Relaxed crystal structures

Cu2Ta3S6 (Cm), relaxed in PBE:
{"group": "Cm", "cell": {"a": 5.845, "b": 10.126, "c": 6.842, "beta": 106.32}, "sites": [["Ta", "2a", 0, 0, 0], ["Ta", "4b", -0.0062, 0.3357, 0.0018], ["Cu", "4b", 0.1385, 0.3315, 0.4306], ["S", "2a", 0.4011, 0, 0.2452], ["S", "4b", 0.4115, 0.3374, 0.2385], ["S", "2a", 0.2527, 0, 0.7647], ["S", "4b", 0.2517, 0.3328, 0.7674]]}

CuTa2WS6 (Cc), relaxed in PBE:
{"group": "Cc", "cell": {"a": 9.928, "b": 5.73, "c": 13.115, "beta": 90.47}, "sites": [["W", "4a", 0, 0.3323, 0.25], ["Ta", "4a", 0.3312, 0.3258, 0.2501], ["Ta", "4a", 0.6625, 0.3322, 0.2492], ["Cu", "4a", 0.3342, 0.3325, 0.4634], ["S", "4a", 0.0035, 0.6552, 0.3701], ["S", "4a", 0.3346, 0.6736, 0.3671], ["S", "4a", 0.6595, 0.6614, 0.3702], ["S", "4a", -0.0038, 0.6585, 0.1311], ["S", "4a", 0.333, 0.6652, 0.1321], ["S", "4a", 0.6612, 0.667, 0.1311]]}

CuTa3S6 (Cmc21), no spin, relaxed in PBE:
{"group": "Cmc2_1", "cell": {"a": 10.07, "b": 5.816, "c": 13.126}, "sites": [["Cu", "4a", 0, 0.165, 0], ["Ta", "4a", 0, 0.1731, 0.2134], ["Ta", "8b", 0.1688, 0.3342, 0.7133], ["S", "4a", 0, 0.1643, 0.8313], ["S", "4a", 0, 0.1711, 0.5969], ["S", "8b", 0.1664, 0.3346, 0.3317], ["S", "8b", 0.1699, 0.3377, 0.093]]}

Cu3SnSe2S2 (Pmn21), relaxed in PBE:
{"group": "Pmn2_1", "cell": {"a": 7.82, "b": 6.741, "c": 6.48}, "sites": [["Sn", "2a", 0, 0.8403, 0], ["Cu", "2a", 0, 0.1536, 0.5105], ["Cu", "4b", 0.2508, 0.3167, -0.0171], ["S", "2a", 0, 0.8366, 0.3868], ["S", "2a", 0, 0.1845, 0.86], ["Se", "4b", 0.2331, 0.3427, 0.3561]]}

CuNb2S4 (Pmc21), relaxed in PBE:
{"group": "Pmc2_1", "cell": {"a": 3.382, "b": 5.845, "c": 13.133}, "sites": [["Nb", "2a", 0, 0.3275, 0.2502], ["Nb", "2b", 0.5, 0.8348, 0.25], ["Cu", "2a", 0, 0.3419, 0.464], ["S", "2a", 0, 0.6695, 0.3665], ["S", "2b", 0.5, 0.1596, 0.3717], ["S", "2a", 0, 0.6645, 0.1321], ["S", "2b", 0.5, 0.1657, 0.1325]]}

CuNb2BS2 (P3m1), relaxed in PBE:
{"group": "P3m1", "cell": {"a": 3.388, "c": 9.152}, "sites": [["B", "1a", 0, 0, 0], ["Nb", "1b", "1/3", "2/3", 0.1306], ["Nb", "1c", "2/3", "1/3", 0.8671], ["S", "1c", "2/3", "1/3", 0.3165], ["S", "1b", "1/3", "2/3", 0.6925], ["Cu", "1b", "1/3", "2/3", 0.452]]}

CuNb2BS2 (R3m), no spin, relaxed in PBE:
{"group": "R3m", "cell": {"a": 3.344, "c": 27.975}, "sites": [["B", "3a", 0, 0, 0], ["Nb", "3a", 0, 0, 0.7112], ["Nb", "3a", 0, 0, 0.2884], ["S", "3a", 0, 0, 0.1052], ["S", "3a", 0, 0, 0.8974], ["Cu", "3a", 0, 0, 0.8184]]}

Cu2Nb3S6 (Cm), relaxed in PBE:
{"group": "Cm", "cell": {"a": 5.872, "b": 10.172, "c": 6.826, "beta": 106.44}, "sites": [["Nb", "2a", 0, 0, 0], ["Nb", "4b", -0.0065, 0.3356, 0.0014], ["Cu", "4b", 0.1381, 0.3317, 0.4291], ["S", "2a", 0.4021, 0, 0.2451], ["S", "4b", 0.411, 0.3369, 0.2385], ["S", "2a", 0.2523, 0, 0.7646], ["S", "4b", 0.2515, 0.3329, 0.7665]]}
